Relaxed structures from a DFT study of these cases:
- an O vacancy near the interface of amorphous SiO2 on amorphous InGaZnO4
- an O vacancy with added F near the interface of amorphous SiO2 on amorphous InGaZnO4

They can include metastable forms and reference structures, such as a clean host or a free molecule. Learned potentials proposed many of the starting structures, and made any amorphous part.

A periodic cell (FGa20In20O150Si35Zn20, net moment 1 μB), relaxed in r2SCAN:
246
Lattice="11 0 0 0 11 0 0 0 26.3236" pbc="T T T"
Si 9.302 10.1 0.097
O 4.736 10.321 0.091
O 7.612 9.995 0.206
O 9.758 0.577 0.396
O 6.719 1.917 0.407
O 1.561 7.493 0.526
Zn 8.841 2.174 0.606
O 4.647 3.781 0.579
Zn 0.46 5.805 0.587
Ga 6.267 0.186 0.742
O 2.181 2.525 0.739
O 2.08 10.441 0.822
In 5.417 5.822 0.949
O 9.559 6.037 1.015
O 6.692 7.468 1.141
O 10.009 9.07 1.165
In 8.672 7.595 1.927
Ga 0.929 8.759 1.896
Zn 3.006 3.903 1.986
In 1.898 1.03 2.207
O 9.045 3.245 2.192
O 1.065 4.754 2.199
O 6.056 10.81 2.506
O 4.309 5.429 2.691
Zn 4.614 9.404 2.703
O 2.712 8.482 2.837
Ga 10.688 3.638 2.869
O 10.953 7.51 3.087
O 0.732 10.273 3.147
O 6.005 2.864 3.169
O 0.45 2.041 3.333
O 3.509 10.955 3.33
Zn 7.862 2.505 3.489
O 3.145 2.562 3.451
O 8.168 8.567 3.692
Ga 5.559 4.529 3.797
Zn 3.664 7.017 3.753
O 7.02 5.647 3.925
Zn 0.8 5.936 3.901
Zn 7.405 10.305 3.874
In 5.039 1.225 4.014
O 8.559 0.841 4.242
Ga 2.245 9.867 4.161
O 5.141 8.24 4.252
O 10.361 4.555 4.505
In 10.646 0.628 4.663
In 9.966 8.199 4.809
O 2.419 6.154 4.934
Zn 6.835 7.42 4.881
Ga 2.564 2.229 5.179
O 6.163 10.902 5.288
O 1.759 0.578 5.398
In 8.399 4.956 5.395
O 4.772 4.601 5.46
O 7.292 3.162 5.579
O 2.654 9.022 5.709
O 10.588 9.86 5.782
O 4.267 1.909 5.923
O 8.6 6.975 5.87
Zn 5.034 9.324 5.968
O 0.198 7.013 6.11
O 10.117 1.881 6.311
O 1.872 3.577 6.277
Zn 10.877 3.675 6.327
Ga 3.159 4.997 6.285
In 7.93 1.248 6.364
Ga 1.9 7.54 6.519
Ga 5.635 3.512 6.74
O 6.214 7.939 6.933
O 9.457 4.78 7.295
In 1.999 10.498 7.255
O 3.023 6.401 7.445
Ga 10.009 6.633 7.514
O 8.168 10.504 7.473
O 6.144 1.834 7.617
O 4.25 10.147 7.571
Ga 4.518 0.967 7.666
O 6.604 4.913 7.659
Zn 10.04 9.842 7.657
O 4.012 3.917 7.909
Ga 7.52 8.825 7.876
O 2.757 1.272 8.203
O 1.58 8.626 8.183
Zn 10.376 1.674 8.339
O 9.22 8.131 8.296
Zn 5.665 6.601 8.36
O 0.328 0.009 8.466
O 8.501 2.218 8.452
Ga 2.408 3.043 8.457
Ga 7.968 4.023 8.601
O 0.572 3.258 8.75
O 0.363 6.162 8.787
Ga 6.838 1.452 9.409
In 2.289 6.961 9.403
O 4.359 7.618 9.488
O 6.841 9.066 9.589
O 5.047 0.702 9.685
Ga 10.779 4.675 9.662
In 4.764 9.601 9.732
Zn 4.854 4.105 9.846
O 6.635 3.286 9.925
O 8.944 4.896 9.929
Zn 0.939 9.639 9.977
O 3.146 3.033 10.252
O 6.268 6.071 10.427
O 3.469 5.556 10.582
O 2.852 10.109 10.732
O 10.316 10.309 10.832
O 7.687 0.675 10.852
In 8.374 9.589 10.878
In 3.154 1.117 10.964
O 1.391 7.995 11.093
Ga 7.92 5.83 11.217
O 0.535 4.96 11.328
Ga 4.771 6.718 11.319
O 9.77 2.512 11.403
Zn 2.365 4.258 11.532
O 8.961 7.285 11.65
Ga 10.574 0.884 11.791
In 7.738 2.652 11.802
O 1.273 1.585 11.944
O 4.758 8.481 12.041
O 5.709 2.489 12.343
In 0.143 6.889 12.346
Zn 10.567 3.82 12.612
O 7.607 4.631 12.586
In 2.697 8.92 12.724
O 7.569 9.447 12.797
O 3.601 1.093 13.049
O 4.567 5.702 13.076
O 9.926 0.044 13.373
O 2.185 6.851 13.393
Si 5.108 1.516 13.529
O 2.449 4.153 13.461
Zn 8.512 7.879 13.542
Ga 5.758 9.177 13.521
O 5.927 0.109 13.639
Zn 7.907 0.19 13.636
O 10.219 5.486 13.638
O 10.403 8.379 13.676
O 1.367 10.155 13.748
In 5.956 4.202 13.896
Si 3.114 5.608 13.895
In 1.891 2.008 13.972
O 8.207 2.07 13.986
O 10.845 2.664 14.141
Si 10.828 9.879 14.118
O 6.663 7.748 14.405
O 4.082 9.19 14.508
O 5.105 2.509 14.778
Si 9.446 2.517 14.962
Si 9.745 5.416 15.183
O 8.661 6.624 15.433
O 9.049 3.996 15.508
O 6.351 5.291 15.531
O 3.422 5.632 15.485
Si 7.006 6.717 15.628
O 10.346 10.015 15.675
O 2.115 2.022 15.951
O 0.04 5.585 16.119
Si 4.054 9.681 16.071
O 9.693 1.525 16.213
O 5.38 10.585 16.264
O 2.743 10.518 16.479
O 7.891 10.721 16.518
Si 9.494 10.979 16.648
Si 3.602 5.091 17.006
O 6.638 7.389 17.049
Si 2.481 1.004 17.115
O 4.446 3.739 17.053
O 4.206 8.46 17.107
Si 6.499 0.164 17.254
O 6.329 1.768 17.401
O 2.11 4.864 17.616
Si 0.589 5.405 17.615
Si 4.98 2.517 17.933
Si 5.245 7.49 17.875
O 3.797 1.415 17.987
O 4.422 6.109 17.975
O 1.283 0.936 18.2
O 9.963 10.705 18.161
O 0.563 6.896 18.253
O 10.626 4.414 18.474
O 6.394 10.526 18.74
Si 10.969 0.614 19.045
O 5.705 8.06 19.329
O 10.118 1.95 19.392
O 5.346 3.076 19.419
Si 1.016 7.329 19.728
O 2.358 8.217 19.673
Si 10.379 3.488 19.779
Si 5.788 9.591 19.902
O 4.244 9.926 20.292
O 3.144 4.092 20.439
O 0.384 10.795 20.371
O 10.838 8.178 20.515
O 1.264 6.007 20.605
O 0.695 3.468 20.707
Si 4.72 3.86 20.666
O 9.14 4.059 20.677
O 5.342 5.347 20.871
Si 3.236 8.821 20.9
Si 1.774 4.567 21.119
O 6.623 9.778 21.264
O 3.997 7.599 21.668
O 2.236 9.572 21.91
Si 0.963 10.557 21.853
O 4.946 3.013 22.025
Si 5.027 6.409 22.052
Si 8.82 3.973 22.261
F 1.434 0.953 22.414
O 6.464 7.025 22.426
O 7.53 3.048 22.532
O 1.927 4.717 22.712
O 8.927 8.07 22.813
O 10.847 9.96 22.818
Si 6.723 10.378 22.781
O 6.056 0.849 22.89
O 8.533 5.443 22.936
Si 6.098 2.447 23.001
O 10.148 3.443 23.017
O 8.315 10.618 23.04
Si 7.869 6.914 23.184
O 4.388 5.568 23.316
Si 9.433 9.514 23.39
Si 2.946 5.061 23.902
O 6.083 9.395 23.871
O 5.772 2.915 24.522
Si 10.562 3.473 24.588
O 2.396 6.345 24.743
O 2.989 3.697 24.793
O 7.605 6.936 24.799
O 0.727 2.394 24.866
O 9.618 9.413 24.988
O 2.975 0.927 25.141
O 2.835 9.094 25.091
O 10.894 4.974 25.164
O 9.129 3.208 25.343
Si 2.248 2.383 25.441
In 8.704 5.305 25.649
Si 2.769 7.582 25.724
In 6.22 8.46 25.65
Si 3.144 10.484 25.915
Si 5.947 3.238 26.096
O 4.324 7.305 26.211
O 6.88 4.575 26.321

A periodic cell (FGa20In20O150Si35Zn20, net moment 1 μB), relaxed in r2SCAN:
246
Lattice="11 0 0 0 11 0 0 0 26.3236" pbc="T T T"
O 6.906 4.599 0.015
Si 9.313 10.117 0.085
O 7.625 10.053 0.197
O 9.787 0.597 0.328
O 4.396 7.604 0.289
O 6.729 1.972 0.37
Zn 8.858 2.191 0.535
O 4.643 3.853 0.493
Zn 0.534 5.824 0.598
O 1.524 7.602 0.613
Ga 6.276 0.249 0.723
O 2.195 2.565 0.707
O 2.174 10.527 0.822
In 5.47 5.869 0.977
O 9.637 6.028 1.054
O 6.863 7.424 1.095
O 10.004 9.114 1.187
Zn 3.032 3.936 1.946
In 8.763 7.581 1.99
Ga 0.874 8.788 1.971
O 9.08 3.233 2.144
In 1.932 1.076 2.197
O 1.099 4.784 2.22
O 6.043 10.817 2.475
O 4.328 5.439 2.685
Zn 4.579 9.411 2.67
Ga 10.705 3.66 2.848
O 2.669 8.506 2.882
O 6.02 2.874 3.14
O 10.896 7.537 3.136
O 0.732 10.321 3.144
O 0.485 2.077 3.345
O 3.519 10.969 3.344
Zn 7.88 2.51 3.437
O 3.175 2.583 3.425
Zn 3.654 7.029 3.741
O 8.16 8.574 3.723
Ga 5.564 4.528 3.795
Zn 7.396 10.313 3.839
O 7.023 5.651 3.92
Zn 0.776 5.955 3.925
In 5.055 1.238 4
O 8.562 0.847 4.207
O 5.136 8.253 4.224
Ga 2.242 9.909 4.181
O 10.343 4.563 4.487
In 10.646 0.649 4.647
O 2.413 6.17 4.93
Zn 6.821 7.421 4.875
In 9.932 8.225 4.878
Ga 2.571 2.243 5.149
O 6.172 10.914 5.271
O 1.765 0.593 5.391
In 8.386 4.949 5.401
O 4.769 4.61 5.451
O 7.276 3.156 5.563
O 2.646 9.035 5.716
O 10.612 9.889 5.797
O 4.272 1.923 5.909
O 8.582 6.964 5.896
Zn 5.032 9.332 5.944
O 0.192 7.01 6.116
O 1.869 3.584 6.246
In 7.917 1.24 6.339
O 10.105 1.889 6.291
Zn 10.878 3.677 6.304
Ga 3.152 5.001 6.27
Ga 1.897 7.546 6.513
Ga 5.622 3.501 6.726
O 6.201 7.937 6.917
O 9.459 4.767 7.289
In 1.989 10.5 7.251
O 3.018 6.4 7.435
O 8.158 10.49 7.444
Ga 10.003 6.621 7.523
O 6.141 1.826 7.608
O 6.6 4.9 7.648
O 4.252 10.143 7.553
Ga 4.517 0.961 7.654
Zn 10.03 9.858 7.673
O 4.007 3.919 7.9
Ga 7.515 8.812 7.865
O 2.759 1.27 8.189
O 1.574 8.623 8.183
Zn 10.373 1.679 8.316
Zn 5.649 6.585 8.333
O 9.222 8.133 8.29
O 8.496 2.201 8.434
O 0.329 0.021 8.464
Ga 2.414 3.039 8.455
Ga 7.96 4.003 8.593
O 0.578 3.251 8.733
O 0.354 6.152 8.791
Ga 6.834 1.433 9.398
In 2.285 6.946 9.392
O 4.36 7.598 9.473
O 6.838 9.047 9.579
O 5.044 0.684 9.672
Ga 10.772 4.655 9.652
In 4.76 9.584 9.71
Zn 4.861 4.099 9.839
O 6.637 3.264 9.92
O 8.938 4.878 9.915
Zn 0.936 9.616 9.965
O 3.157 3.015 10.245
O 6.247 6.027 10.419
O 3.451 5.542 10.574
O 2.848 10.086 10.705
O 7.686 0.651 10.836
O 10.309 10.283 10.806
In 3.141 1.094 10.945
In 8.363 9.567 10.885
O 1.387 7.971 11.082
Ga 7.902 5.793 11.207
O 0.533 4.928 11.316
Ga 4.76 6.695 11.307
O 9.769 2.494 11.385
Zn 2.365 4.229 11.527
O 8.941 7.248 11.637
Ga 10.57 0.864 11.758
In 7.74 2.616 11.801
O 1.267 1.571 11.931
O 4.75 8.457 12.024
O 5.708 2.446 12.333
In 0.136 6.85 12.32
Zn 10.59 3.778 12.607
O 7.598 4.597 12.578
In 2.688 8.884 12.699
O 7.563 9.422 12.808
O 3.589 1.047 13.03
O 4.549 5.665 13.062
O 9.91 0.022 13.332
O 2.172 6.814 13.379
Si 5.091 1.477 13.514
O 2.435 4.112 13.457
Zn 8.498 7.838 13.526
Ga 5.74 9.145 13.514
O 5.914 0.076 13.645
O 10.243 5.446 13.635
O 10.398 8.353 13.613
Zn 7.896 0.161 13.674
O 1.361 10.142 13.694
In 5.932 4.163 13.869
Si 3.098 5.57 13.885
In 1.892 1.952 13.984
O 8.206 2.054 13.989
O 10.852 2.621 14.136
Si 10.822 9.851 14.051
O 6.616 7.688 14.365
O 4.046 9.14 14.489
O 5.056 2.481 14.754
Si 9.455 2.489 14.961
Si 9.749 5.407 15.172
O 8.633 6.598 15.368
O 9.096 3.973 15.525
O 6.351 5.228 15.513
O 3.407 5.592 15.475
Si 6.978 6.668 15.589
O 10.354 9.962 15.606
O 2.07 1.938 15.977
O 0.006 5.684 16.141
Si 4.024 9.602 16.061
O 9.69 1.468 16.192
O 5.371 10.472 16.241
O 7.884 10.652 16.399
O 2.735 10.453 16.502
Si 9.486 10.908 16.573
O 4.397 3.674 17.028
Si 3.579 5.041 16.993
O 6.623 7.343 17.01
Si 2.466 0.936 17.15
O 4.174 8.37 17.084
Si 6.508 0.085 17.18
O 6.322 1.687 17.264
O 2.071 4.852 17.595
Si 0.535 5.356 17.619
Si 5.012 2.455 17.863
Si 5.238 7.427 17.854
O 3.809 1.367 17.987
O 4.437 6.033 17.956
O 9.942 10.564 18.07
O 1.269 0.828 18.247
O 10.551 4.272 18.329
O 0.47 6.735 18.471
O 6.458 10.478 18.685
Si 10.89 0.491 18.998
O 9.962 1.808 19.247
O 5.572 3.034 19.293
O 5.734 8.018 19.292
Si 10.314 3.329 19.62
O 2.558 7.906 19.641
Si 5.823 9.558 19.849
Si 1.177 7.086 19.867
O 3.267 3.703 20.064
O 4.266 9.888 20.188
O 0.728 3.173 20.384
O 0.184 10.708 20.368
Si 4.821 3.75 20.518
O 9.213 3.972 20.631
O 1.522 5.681 20.623
O 0.216 8.051 20.739
Si 1.915 4.135 20.783
O 5.155 5.317 20.784
Si 3.308 8.749 20.817
O 6.62 9.772 21.234
Si 0.592 9.514 21.364
O 4.093 7.662 21.727
O 2.18 9.518 21.677
O 5.09 2.965 21.903
Si 4.975 6.347 22.021
Si 8.904 3.924 22.224
F 2.222 3.785 22.308
O 6.457 6.846 22.379
O 7.644 2.958 22.514
O 8.853 8.016 22.791
O 10.838 9.732 22.756
Si 6.747 10.341 22.766
O 6.092 0.816 22.937
O 8.577 5.389 22.868
Si 6.178 2.423 22.966
O 10.264 3.47 22.977
O 8.343 10.576 23.014
Si 7.849 6.815 23.153
O 4.292 5.528 23.266
O 1.59 5.816 23.255
Si 9.405 9.426 23.392
O 6.142 9.31 23.837
Si 2.898 5.199 24.041
O 5.818 2.977 24.457
Si 10.577 3.487 24.574
O 2.894 3.715 24.705
O 7.594 6.86 24.767
O 0.691 2.36 24.869
O 9.6 9.37 24.991
O 2.963 0.969 25.068
O 2.884 9.107 25.145
O 10.919 4.955 25.226
O 9.11 3.236 25.266
O 2.764 6.248 25.281
Si 2.223 2.404 25.408
In 8.739 5.325 25.703
In 6.324 8.491 25.673
Si 3.188 10.558 25.882
Si 5.96 3.29 26.044
Si 2.867 7.703 25.986
O 4.79 10.446 26.309

A periodic cell (FGa20In20O150Si35Zn20, net moment 1 μB), relaxed in r2SCAN:
246
Lattice="11 0 0 0 11 0 0 0 26.3236" pbc="T T T"
O 4.766 10.298 0.048
Si 9.321 10.08 0.116
O 7.629 9.972 0.185
O 9.771 0.553 0.441
O 6.731 1.895 0.409
O 1.553 7.482 0.517
Zn 8.852 2.154 0.607
O 4.651 3.755 0.566
Zn 0.457 5.784 0.584
Ga 6.287 0.161 0.734
O 2.173 2.514 0.722
O 2.118 10.44 0.809
In 5.415 5.8 0.928
O 9.551 6.03 0.987
O 6.65 7.473 1.158
O 10.004 9.041 1.188
In 8.639 7.569 1.91
Ga 0.925 8.719 1.908
Zn 3.007 3.885 1.975
In 1.905 1.011 2.193
O 9.05 3.239 2.185
O 1.068 4.738 2.195
O 6.062 10.784 2.495
O 4.314 5.408 2.678
Zn 4.628 9.377 2.71
O 2.72 8.459 2.833
Ga 10.695 3.619 2.865
O 10.964 7.476 3.089
O 0.743 10.249 3.136
O 6.009 2.846 3.165
O 0.454 2.019 3.321
O 3.52 10.934 3.327
O 3.146 2.543 3.44
Zn 7.867 2.49 3.478
Zn 3.673 6.994 3.747
O 8.168 8.548 3.683
Ga 5.565 4.515 3.788
O 7.027 5.633 3.915
Zn 0.809 5.91 3.909
Zn 7.413 10.29 3.87
In 5.044 1.209 4.01
O 8.563 0.83 4.235
Ga 2.254 9.848 4.153
O 5.145 8.219 4.263
O 10.37 4.531 4.505
In 10.65 0.615 4.657
In 9.968 8.182 4.794
O 2.428 6.139 4.935
Zn 6.84 7.405 4.883
Ga 2.567 2.217 5.171
O 6.17 10.889 5.283
O 1.76 0.566 5.393
In 8.409 4.941 5.384
O 4.777 4.588 5.452
O 7.297 3.153 5.577
O 2.66 9.013 5.706
O 10.583 9.845 5.768
O 4.268 1.895 5.916
O 8.604 6.959 5.861
Zn 5.039 9.314 5.973
O 0.203 7.002 6.101
O 10.118 1.865 6.309
O 1.877 3.565 6.274
Zn 10.88 3.658 6.334
Ga 3.168 4.987 6.286
In 7.932 1.24 6.36
Ga 1.905 7.531 6.514
Ga 5.645 3.51 6.736
O 6.223 7.94 6.943
O 9.459 4.772 7.292
In 2.004 10.492 7.251
O 3.031 6.395 7.444
Ga 10.011 6.626 7.504
O 8.176 10.504 7.477
O 6.146 1.831 7.613
Zn 10.046 9.829 7.643
O 4.254 10.146 7.572
Ga 4.517 0.968 7.662
O 6.603 4.913 7.657
O 4.014 3.909 7.901
Ga 7.524 8.829 7.888
O 2.755 1.268 8.201
O 1.579 8.621 8.174
Zn 10.371 1.663 8.341
O 9.224 8.123 8.287
Ga 2.404 3.04 8.447
Zn 5.667 6.605 8.362
O 0.328 -0.001 8.462
O 8.501 2.222 8.454
Ga 7.972 4.029 8.599
O 0.566 3.253 8.744
O 0.369 6.158 8.775
Ga 6.835 1.464 9.408
In 2.289 6.965 9.399
O 4.358 7.629 9.488
O 6.847 9.082 9.6
O 5.044 0.712 9.686
Ga 10.781 4.677 9.657
In 4.766 9.61 9.738
Zn 4.849 4.11 9.838
O 6.633 3.297 9.923
O 8.947 4.907 9.926
Zn 0.933 9.651 9.976
O 3.138 3.043 10.244
O 6.274 6.091 10.423
O 3.478 5.563 10.579
O 2.847 10.121 10.732
O 10.317 10.329 10.846
O 7.681 0.695 10.856
In 8.369 9.621 10.896
In 3.149 1.129 10.96
O 1.388 8.008 11.085
Ga 7.924 5.848 11.213
O 0.539 4.977 11.32
Ga 4.775 6.734 11.315
O 9.771 2.526 11.408
Zn 2.368 4.271 11.529
O 8.961 7.304 11.654
Ga 10.576 0.902 11.807
In 7.74 2.669 11.804
O 1.275 1.603 11.95
O 4.761 8.503 12.034
O 5.712 2.513 12.349
In 0.14 6.913 12.341
Zn 10.575 3.841 12.605
O 7.61 4.65 12.583
In 2.695 8.939 12.718
O 7.575 9.476 12.82
O 3.603 1.11 13.045
O 4.566 5.724 13.076
O 9.924 0.067 13.394
O 2.185 6.872 13.389
Si 5.105 1.538 13.532
O 2.451 4.172 13.46
Zn 8.508 7.896 13.545
Ga 5.756 9.201 13.518
O 10.235 5.506 13.634
O 5.931 0.137 13.651
Zn 7.909 0.218 13.685
O 10.404 8.401 13.683
O 1.368 10.174 13.748
In 5.953 4.222 13.888
Si 3.112 5.628 13.895
In 1.899 2.029 13.978
O 8.213 2.111 13.999
O 10.857 2.692 14.136
Si 10.832 9.898 14.128
O 6.633 7.754 14.39
O 4.075 9.223 14.498
O 5.085 2.535 14.778
Si 9.462 2.558 14.963
Si 9.757 5.465 15.178
O 8.648 6.657 15.394
O 9.09 4.037 15.527
O 6.355 5.296 15.531
O 3.414 5.649 15.486
Si 6.994 6.731 15.612
O 10.365 10.04 15.693
O 2.091 2.016 15.962
O 0.034 5.712 16.122
Si 4.051 9.693 16.067
O 9.713 1.561 16.208
O 5.377 10.595 16.271
O 2.737 10.518 16.495
O 7.894 10.765 16.466
Si 9.496 0.018 16.637
Si 3.581 5.122 17.015
O 6.648 7.404 17.037
Si 2.474 1.005 17.126
O 4.386 3.745 17.068
O 4.215 8.456 17.079
Si 6.508 0.19 17.235
O 6.316 1.791 17.378
O 2.079 4.957 17.629
Si 0.567 5.531 17.624
Si 4.965 2.528 17.928
Si 5.255 7.504 17.866
O 3.796 1.411 17.988
O 4.444 6.117 17.969
O 1.284 0.941 18.229
O 9.928 10.784 18.171
O 0.562 7.016 18.28
O 10.555 4.575 18.466
O 6.467 10.546 18.722
Si 10.919 0.742 19.023
O 10.087 2.095 19.295
O 5.733 8.087 19.312
O 5.358 3.074 19.41
O 2.612 8.15 19.567
Si 1.173 7.413 19.707
Si 10.327 3.62 19.751
Si 5.876 9.611 19.894
O 4.356 9.976 20.336
O 0.237 0.001 20.443
O 3.13 4.011 20.428
O 0.184 8.425 20.494
O 1.401 6.077 20.573
O 0.644 3.597 20.658
Si 4.71 3.833 20.662
O 9.095 4.131 20.695
Si 3.351 8.825 20.85
O 5.287 5.34 20.859
Si 1.794 4.606 21.084
O 6.742 9.766 21.243
Si 0.638 9.722 21.374
O 4.064 7.641 21.712
O 2.205 9.552 21.725
F 1.157 1.134 21.924
O 4.965 2.993 22.02
Si 5.027 6.392 22.058
Si 8.821 3.961 22.283
O 6.488 6.955 22.413
O 7.543 3.017 22.532
O 1.932 4.726 22.684
O 10.838 9.778 22.746
Si 6.762 10.351 22.774
O 6.081 0.816 22.871
O 8.903 8.021 22.861
Si 6.11 2.415 22.994
O 10.162 3.424 23.002
O 8.53 5.395 23.047
O 8.343 10.591 23.096
Si 7.847 6.873 23.236
O 4.386 5.561 23.324
Si 9.436 9.457 23.427
O 6.1 9.347 23.832
Si 2.934 5.059 23.89
O 5.78 2.876 24.517
Si 10.578 3.429 24.573
O 2.376 6.343 24.725
O 0.749 2.347 24.822
O 2.981 3.695 24.781
O 7.564 6.917 24.843
O 9.693 9.409 25.011
O 3.007 0.924 25.124
O 2.842 9.082 25.077
O 10.911 4.922 25.171
O 9.145 3.158 25.327
Si 2.259 2.369 25.425
In 8.712 5.258 25.627
In 6.186 8.458 25.647
Si 2.758 7.573 25.712
Si 3.163 10.475 25.892
Si 5.954 3.209 26.09
O 4.311 7.281 26.197
O 6.887 4.545 26.315

A periodic cell (FGa20In20O150Si35Zn20, charge +1), relaxed in r2SCAN:
246
Lattice="11 0 0 0 11 0 0 0 26.3236" pbc="T T T"
Si 9.419 10.136 0.021
O 9.938 0.624 0.112
O 7.757 10.107 0.255
O 6.949 2.005 0.361
Zn 9.083 2.228 0.513
O 4.719 3.682 0.619
O 1.52 7.589 0.561
O 2.185 2.489 0.707
O 9.673 6.181 0.713
Ga 6.416 0.312 0.78
Zn 0.542 5.882 0.798
O 2.525 10.512 0.831
O 6.861 7.377 0.881
In 5.354 5.907 0.957
O 4.267 7.923 1.046
O 10.056 9.125 1.141
In 8.729 7.576 1.887
Zn 3.037 3.828 1.99
O 9.099 3.221 2.143
Ga 0.755 8.664 2.064
In 1.976 0.961 2.212
O 1.084 4.728 2.246
Zn 4.566 9.263 2.544
O 6.023 10.786 2.453
O 4.28 5.353 2.663
Ga 10.72 3.585 2.904
O 5.992 2.756 3.137
O 10.681 7.37 3.064
O 2.32 8.288 3.07
O 0.714 10.309 3.072
O 0.497 2.001 3.33
O 3.167 2.432 3.423
Zn 7.861 2.452 3.405
O 3.53 10.75 3.374
O 8.083 8.52 3.615
Zn 3.591 6.947 3.74
Ga 5.539 4.425 3.757
O 6.99 5.56 3.832
Zn 7.36 10.262 3.842
In 5.017 1.114 4.006
Zn 0.693 5.917 4.055
O 8.547 0.791 4.165
O 5.072 8.165 4.177
Ga 2.173 9.807 4.219
O 10.315 4.482 4.515
In 10.624 0.589 4.632
Zn 6.741 7.337 4.806
In 9.806 8.15 4.85
O 2.382 6.069 4.952
Ga 2.548 2.152 5.171
O 6.151 10.823 5.276
O 1.74 0.499 5.387
O 4.742 4.524 5.415
In 8.334 4.889 5.381
O 7.254 3.092 5.54
O 10.638 9.776 5.694
O 8.465 6.907 5.814
O 2.677 8.961 5.758
O 4.25 1.838 5.906
Zn 4.967 9.25 5.937
O 0.144 6.944 6.059
O 1.841 3.503 6.246
In 7.894 1.186 6.332
O 10.074 1.807 6.283
Ga 3.144 4.925 6.29
Zn 10.844 3.595 6.355
Ga 1.866 7.474 6.507
Ga 5.608 3.447 6.709
O 6.159 7.897 6.915
O 9.42 4.729 7.259
In 2.011 10.425 7.275
O 8.208 10.398 7.33
O 2.996 6.341 7.44
Ga 10.016 6.54 7.53
O 6.124 1.776 7.601
O 6.575 4.858 7.613
Zn 10.063 9.749 7.592
O 4.243 10.101 7.579
Ga 4.495 0.919 7.668
Ga 7.498 8.771 7.831
O 3.978 3.856 7.873
O 2.729 1.222 8.186
O 9.204 8.053 8.217
O 1.5 8.547 8.156
Zn 10.324 1.588 8.325
Zn 5.628 6.562 8.332
O 8.466 2.17 8.431
Ga 2.367 2.988 8.435
O 0.304 10.943 8.426
Ga 7.931 3.98 8.582
O 0.523 3.188 8.709
O 0.362 6.06 8.762
Ga 6.79 1.438 9.412
In 2.265 6.915 9.391
O 4.329 7.589 9.472
O 6.848 9.084 9.546
O 5.012 0.677 9.686
Ga 10.749 4.59 9.667
In 4.756 9.567 9.734
Zn 4.813 4.071 9.826
O 6.6 3.269 9.906
O 8.917 4.874 9.887
Zn 0.892 9.605 9.968
O 3.103 2.998 10.22
O 6.249 6.059 10.39
O 3.456 5.513 10.564
O 2.812 10.078 10.698
O 7.657 0.675 10.844
O 10.283 10.32 10.803
In 3.107 1.084 10.948
In 8.337 9.608 10.89
O 1.354 7.963 11.056
Ga 7.895 5.806 11.184
O 0.513 4.928 11.312
Ga 4.752 6.693 11.293
O 9.751 2.522 11.38
Zn 2.343 4.218 11.518
O 8.935 7.256 11.629
Ga 10.548 0.89 11.773
In 7.721 2.632 11.806
O 1.246 1.589 11.936
O 4.74 8.473 11.999
O 5.683 2.48 12.326
In 0.109 6.866 12.314
Zn 10.56 3.808 12.617
O 7.588 4.618 12.563
In 2.665 8.895 12.682
O 7.55 9.443 12.811
O 3.568 1.071 13.027
O 4.538 5.688 13.054
O 9.884 0.043 13.341
O 2.426 4.128 13.446
O 2.157 6.832 13.352
Si 5.072 1.501 13.505
Zn 8.476 7.853 13.514
Ga 5.721 9.167 13.493
O 5.898 0.101 13.616
O 10.376 8.373 13.616
Zn 7.876 0.179 13.721
O 10.253 5.474 13.656
O 1.339 10.154 13.681
In 5.92 4.181 13.861
Si 3.081 5.591 13.866
In 1.875 1.981 13.983
O 8.19 2.088 13.997
O 10.835 2.647 14.131
Si 10.803 9.87 14.052
O 6.582 7.706 14.349
O 4.022 9.175 14.466
O 5.047 2.496 14.752
Si 9.441 2.531 14.961
Si 9.739 5.452 15.187
O 8.608 6.631 15.353
O 9.095 4.013 15.536
O 6.33 5.247 15.506
O 3.366 5.619 15.461
Si 6.952 6.69 15.571
O 10.347 9.998 15.614
O 2.032 1.974 15.979
Si 3.995 9.652 16.032
O 9.688 1.517 16.197
O 10.971 5.757 16.184
O 5.326 10.551 16.2
O 7.854 10.734 16.305
O 2.7 10.487 16.49
Si 9.46 10.957 16.549
O 4.365 3.706 17.023
Si 3.542 5.069 16.976
O 6.599 7.364 16.995
Si 6.485 0.144 17.122
Si 2.422 0.965 17.146
O 4.166 8.427 17.062
O 6.285 1.738 17.294
O 2.044 4.859 17.6
Si 0.516 5.387 17.644
Si 5.209 7.458 17.823
Si 4.958 2.491 17.873
O 4.391 6.076 17.931
O 3.758 1.401 17.993
O 9.857 10.629 18.068
O 1.218 0.847 18.242
O 10.501 4.321 18.344
O 0.498 6.73 18.551
O 6.492 10.477 18.599
Si 10.831 0.538 18.988
O 9.937 1.871 19.278
O 5.472 3.089 19.319
O 5.703 8.041 19.27
Si 10.262 3.396 19.639
O 2.586 7.97 19.645
Si 5.846 9.591 19.773
Si 1.229 7.123 19.916
O 4.306 9.983 20.137
O 3.17 3.607 20.268
O 0.104 10.751 20.365
O 0.635 3.314 20.469
Si 4.744 3.793 20.56
O 9.13 4.022 20.656
O 4.935 5.397 20.756
O 1.602 5.776 20.77
O 0.262 8.098 20.774
Si 3.327 8.875 20.777
Si 1.855 4.195 20.945
O 6.687 9.806 21.134
Si 0.604 9.587 21.346
O 2.198 9.67 21.613
O 4.105 7.825 21.742
O 5.195 3.122 21.962
Si 4.876 6.441 21.98
Si 8.911 3.981 22.252
O 6.429 6.773 22.267
F 2.04 3.884 22.492
O 7.729 2.982 22.69
O 8.836 8.066 22.667
Si 6.804 10.387 22.651
O 6.122 0.849 22.824
O 10.88 9.755 22.768
O 8.598 5.442 22.948
O 8.395 10.636 22.94
Si 6.218 2.442 22.995
O 10.322 3.573 22.956
Si 7.808 6.893 23.045
O 4.105 5.711 23.25
Si 9.418 9.451 23.324
O 6.227 9.316 23.699
O 1.508 5.776 24.095
Si 3.092 5.282 24.418
O 5.824 2.887 24.512
Si 10.89 3.557 24.452
O 7.522 6.978 24.644
O 0.926 2.371 24.698
O 3.1 3.74 24.859
O 9.545 9.325 24.933
O 3.15 0.959 25.045
O 0.583 5.059 24.993
O 3.171 9.018 25.222
Si 2.392 2.365 25.429
O 9.627 3.597 25.471
In 8.571 5.43 25.555
In 6.487 8.674 25.588
O 3.517 6.272 25.703
Si 3.449 10.547 25.847
Si 6.006 3.238 26.09
O 5.086 10.484 26.11
O 6.835 4.645 26.242
Si 3.032 7.791 26.306
